Relaxed point defects in HfNaCuHgO4 (P2/c)

Each is one defect in a periodic cell, named by the atoms that it adds and removes. Nearby atoms may have rearranged, and its site needn't be the most stable one. Unless it was free, the lattice is the bulk crystal's, which may come from another functional.

Ni in place of one Cu atom (Cu7Hf8Hg8Na8NiO32, charge +3, atomic moments summing to 3.9 μB), loosely relaxed in r2SCAN:
64
Lattice="4.4453 -6.9473 5.151 4.4453 6.9473 5.151 -3.9548 0 10.6346" pbc="T T T"
O -0.002 0.568 3.367
Hg 1.727 -2.373 3.927
Cu 1.744 0.535 3.922
O 3.503 0.568 4.472
O -1.013 -0.566 6.025
O 5.21 -4.546 6.13
O 5.214 2.405 6.118
Hf 3.952 -6.076 6.501
Na 3.925 -2.663 6.481
Hf 3.926 0.897 6.493
Na 3.958 4.32 6.492
Cu 0.732 -0.534 6.58
Hg 0.739 2.389 6.564
O 2.689 -4.544 6.844
O 2.691 2.426 6.845
O 2.486 -0.559 7.105
O 4.434 0.573 8.5
O -2.016 0.562 8.649
O 4.23 -2.404 8.784
O 4.219 4.536 8.806
Na 2.978 -4.299 9.132
Hg 6.178 -2.391 9.065
Hf 2.963 -0.862 9.127
Cu 6.146 0.558 9.15
Na 2.946 2.65 9.143
Hf 2.969 6.085 9.149
Hg -0.243 -2.377 9.198
Cu -0.256 0.526 9.187
O 1.709 -2.409 9.473
O 1.698 4.548 9.496
O 7.916 0.575 9.627
O 1.487 0.571 9.755
O 3.45 -0.573 11.154
O -2.99 -0.6 11.344
O 3.234 -4.527 11.432
O 3.237 2.401 11.429
Cu 5.178 -0.499 11.732
Hg 5.186 2.395 11.712
Hf 1.994 -6.052 11.781
Na 1.973 -2.629 11.786
Hf 1.972 0.87 11.774
Na 2.003 4.284 11.796
Cu -1.241 -0.562 11.889
Hg -1.237 2.367 11.877
O 0.716 2.404 12.143
O 0.71 -4.539 12.153
O 6.916 -0.569 12.277
O 0.513 -0.595 12.415
O 2.467 0.57 13.796
O 2.243 -2.405 14.106
O 2.245 4.555 14.083
Cu 4.242 0.561 14.25
Hg 4.195 -2.386 14.368
Hf 0.978 -0.861 14.404
Na 1 2.645 14.448
Na 0.969 -4.302 14.461
Hf 0.998 6.084 14.504
O -0.271 -2.387 14.828
O -0.269 4.545 14.807
O 5.944 0.581 14.922
O 1.537 -0.593 16.497
Ni 3.199 -0.627 17.048
Hg 3.207 2.419 17.029
O 4.873 -0.588 17.562

Ni in place of one Cu atom (Cu15Hf16Hg16Na16NiO64, charge +1, atomic moments summing to 2 μB), relaxed in r2SCAN:
128
Lattice="3.9548 6.9473 -10.6346 -3.9548 6.9473 10.6346 8.8905 0 10.3019" pbc="T T T"
Hf 3.465 7.78 -9.309
O 3.926 7.538 -7.278
Hf 2.476 6.104 -6.651
Cu 5.686 7.556 -6.731
O 2.935 6.353 -4.616
O 2.744 9.343 -4.349
Hf 7.91 7.786 -4.153
Cu 4.692 6.339 -4.069
Hg 4.703 9.276 -4.094
Na 1.49 4.302 -3.994
Hf 1.489 7.792 -3.998
Na 1.488 11.256 -3.991
O 6.447 6.356 -3.515
O 8.356 7.542 -2.116
O 1.942 7.532 -1.953
O 1.746 4.545 -1.682
O 1.747 11.494 -1.692
Cu 10.121 7.558 -1.575
Hf 6.917 6.1 -1.495
Hg 3.705 4.585 -1.436
Cu 3.672 7.505 -1.348
O 5.657 4.54 -1.14
O 5.435 7.524 -0.84
O 7.368 6.355 0.541
O 1.006 6.383 0.686
O 0.959 13.294 0.695
O 7.187 9.353 0.784
O 0.762 2.394 0.966
O 0.763 9.356 0.964
Na 5.948 4.287 1.148
Cu 9.135 6.335 1.083
Hg 9.147 9.266 1.068
Hg 2.719 2.303 1.242
Hf 5.954 7.815 1.165
Hg 2.719 9.361 1.241
Na 5.937 11.268 1.162
Ni 2.711 6.425 1.259
O 4.676 2.396 1.521
O 4.674 9.358 1.522
O 10.898 6.351 1.626
O 4.426 6.382 1.805
O 6.383 7.537 3.187
O 0.006 7.52 3.324
O 6.198 4.548 3.437
O 6.2 11.496 3.46
O -0.222 4.535 3.628
O -0.224 11.497 3.626
Hg 8.157 4.618 3.722
Cu 8.151 7.552 3.734
Na 4.948 2.629 3.82
Cu 1.772 7.495 3.818
Na 4.946 9.592 3.822
Hg 1.73 4.578 3.929
Hf 4.964 6.094 3.851
Hg 1.732 11.581 3.904
Na -1.483 2.629 3.986
O 10.11 4.55 4.017
Hf -1.48 6.098 3.98
Na -1.48 9.594 3.997
O 3.69 4.546 4.175
O 3.689 11.496 4.182
O 9.912 7.542 4.285
O 3.496 7.532 4.438
O 3.49 0.592 4.454
O 5.402 6.343 5.855
O 5.401 13.297 5.856
O -1.007 6.357 6
O 5.208 2.395 6.117
O 5.21 9.338 6.112
O -1.213 9.344 6.284
Hg 7.166 2.317 6.391
Cu 7.165 6.331 6.394
Hg 7.166 9.274 6.391
Na 3.955 4.3 6.484
Hf 3.951 7.793 6.485
Na 3.958 11.257 6.479
Cu 0.747 6.34 6.555
Hg 0.738 9.279 6.576
O 9.124 2.397 6.669
O 9.122 9.34 6.673
O 2.699 2.398 6.834
O 2.697 9.345 6.83
O 8.928 6.342 6.934
O 2.504 6.352 7.101
O 4.416 7.542 8.504
O -2.008 7.539 8.667
O 4.216 4.548 8.776
O 4.209 11.495 8.783
Hf 9.365 6.095 8.938
Na 9.377 2.629 8.97
Na 9.38 9.592 8.966
Na 2.959 2.645 9.125
Hg 6.169 4.617 9.071
Hf 2.96 6.104 9.138
Cu 6.177 7.553 9.054
Na 2.962 9.578 9.135
Hg 6.17 11.575 9.058
Hg -0.252 4.633 9.224
Cu -0.25 7.556 9.218
O 8.127 11.497 9.332
O 8.129 4.55 9.353
O 1.706 4.55 9.498
O 7.931 0.591 9.599
O 7.944 7.538 9.601
O 1.511 7.538 9.764
O 3.429 6.352 11.163
O 3.229 9.338 11.427
Na 8.38 4.284 11.639
Hf 8.37 7.817 11.623
Na 8.393 11.269 11.63
Cu 5.192 6.336 11.707
Hg 5.181 9.269 11.719
Hf 1.972 7.781 11.797
Cu -1.236 6.33 11.879
O 7.143 2.39 11.994
O 7.14 9.356 12.005
O 6.958 6.355 12.248
O 0.524 6.347 12.427
O 2.442 7.539 13.825
Hg 4.201 4.628 14.371
Cu 4.207 7.559 14.365
Hf 0.989 6.106 14.458
O 6.162 4.549 14.643
O 5.973 7.542 14.904
Hf 6.419 7.786 16.942
Cu 3.21 6.333 17.029
O 4.973 6.35 17.567
Hf 5.428 6.105 19.6

Ni in place of one Cu atom (Cu15Hf16Hg16Na16NiO64, charge -1), relaxed in r2SCAN:
128
Lattice="3.9548 6.9473 -10.6346 -3.9548 6.9473 10.6346 8.8905 0 10.3019" pbc="T T T"
Hf 3.466 7.794 -9.303
O 3.932 7.549 -7.274
Cu 5.694 7.56 -6.731
Hf 2.482 6.113 -6.639
O 2.939 6.359 -4.612
O 2.738 9.349 -4.349
Cu 4.7 6.336 -4.067
Hf 7.906 7.785 -4.144
Hg 4.694 9.27 -4.073
Na 1.513 4.308 -3.969
Hf 1.48 7.788 -3.981
Na 1.489 11.26 -3.989
O 6.461 6.346 -3.525
O 8.37 7.544 -2.123
O 1.927 7.56 -1.958
O 1.717 4.536 -1.69
O 1.737 11.499 -1.693
Cu 10.128 7.561 -1.576
Hf 6.898 6.106 -1.481
Hf 0.504 6.1 -1.315
Cu 3.675 7.558 -1.33
Hg 3.651 4.727 -1.166
O 5.655 4.574 -1.086
O 5.475 7.559 -0.865
O 7.4 6.359 0.533
O 0.923 6.334 0.702
O 0.956 13.303 0.696
O 7.188 9.349 0.805
O 0.757 2.402 0.96
O 0.743 9.339 0.952
Cu 9.156 6.337 1.081
Hg 9.142 9.266 1.082
Hg 2.717 2.381 1.244
Na 5.943 4.322 1.189
Ni 2.718 6.282 1.242
Hf 5.917 7.783 1.175
Hg 2.717 9.054 1.242
Na 5.915 11.249 1.165
Hf -0.483 7.783 1.319
Na -0.48 11.249 1.328
O 4.678 2.402 1.533
O 4.69 9.339 1.538
O 10.916 6.349 1.631
O 4.512 6.331 1.792
O 6.406 7.541 3.202
O -0.044 7.558 3.359
O 6.217 4.546 3.482
O 6.199 11.501 3.461
O -0.225 4.573 3.583
O -0.22 11.499 3.625
Hg 1.777 4.72 3.678
Cu 8.164 7.564 3.74
Na 4.949 2.642 3.827
Hg 8.17 4.638 3.76
Hf 4.928 6.1 3.808
Cu 1.755 7.558 3.827
Na 4.94 9.584 3.817
Hg 1.738 11.564 3.89
Na -1.456 2.655 3.987
O 10.129 4.554 4.034
Hf -1.469 6.107 3.974
Na -1.478 9.584 3.98
O 3.712 4.537 4.187
O 3.692 11.5 4.189
O 9.926 7.549 4.282
O 3.497 0.596 4.455
O 3.503 7.558 4.451
O 5.398 6.357 5.859
O 5.402 13.296 5.852
O -1.029 6.346 6.018
O 5.204 2.397 6.125
O 5.203 9.354 6.119
O -1.215 9.335 6.273
Hg 7.163 2.321 6.396
Cu 7.161 6.339 6.398
Hg 7.162 9.27 6.395
Na 3.924 4.308 6.466
Hf 3.953 7.788 6.475
Na 3.946 11.259 6.482
Cu 0.732 6.335 6.559
Hg 0.74 9.27 6.561
O 9.121 2.398 6.668
O 9.121 9.355 6.673
O 2.696 9.35 6.84
O 2.695 2.389 6.852
O 8.924 6.357 6.937
O 2.493 6.358 7.104
O 4.396 7.549 8.513
O -2.021 7.544 8.673
O 4.191 4.552 8.765
O 4.206 11.494 8.775
Na 9.372 2.643 8.969
Hg 6.15 4.637 9.043
Na 9.378 9.584 8.976
Na 2.949 2.638 9.147
Hf 2.949 6.113 9.133
Cu 6.159 7.564 9.055
Na 2.928 9.603 9.14
Hg 6.161 11.576 9.061
Hg -0.265 4.618 9.242
Cu -0.263 7.561 9.225
O 8.103 4.548 9.319
O 8.121 11.503 9.335
O 1.694 4.554 9.504
O 7.935 0.602 9.603
O 7.916 7.54 9.595
O 1.499 7.549 9.768
O 3.408 6.349 11.164
O 3.225 9.342 11.43
Na 8.384 4.321 11.609
Cu 5.167 6.337 11.714
Hg 5.184 9.265 11.707
Hf 1.967 7.794 11.797
Cu -1.239 6.349 11.881
O 7.147 2.397 11.996
O 7.136 9.351 11.989
O 6.923 6.358 12.262
O 0.521 6.356 12.432
O 2.432 7.549 13.827
Hg 4.204 4.629 14.374
Cu 4.194 7.561 14.371
Hf 0.988 6.108 14.458
O 6.16 4.548 14.656
O 5.951 7.544 14.919
Hf 6.418 7.785 16.94
Cu 3.206 6.334 17.032
O 4.966 6.349 17.577
Hf 5.423 6.109 19.606
